Relaxed surfaces of Pd4MnI (I4/mmm)

Miller indices refer to the conventional cell with roughly a = 4.0 Å, c = 28.8 Å. A slab's termination, or an adsorbate's site, needn't be the most stable one. Unless it was free, the lattice is the bulk crystal's, which may come from another functional.

A (001) slab (2 I, 2 Mn and 8 Pd atoms, net moment 10.3 μB), relaxed in r2SCAN:
12
Lattice="3.9735 0 0 0 3.9735 0 0 0 25.8002" pbc="T T F"
I 0 0 7.132
Pd 1.987 0 9.111
Pd 0 1.987 9.111
Mn 0 0 10.984
Pd 1.987 1.987 11.032
Pd 1.987 0 12.9
Pd 0 1.987 12.9
Mn 0 0 14.816
Pd 1.987 1.987 14.768
Pd 1.987 0 16.689
Pd 0 1.987 16.689
I 0 0 18.669
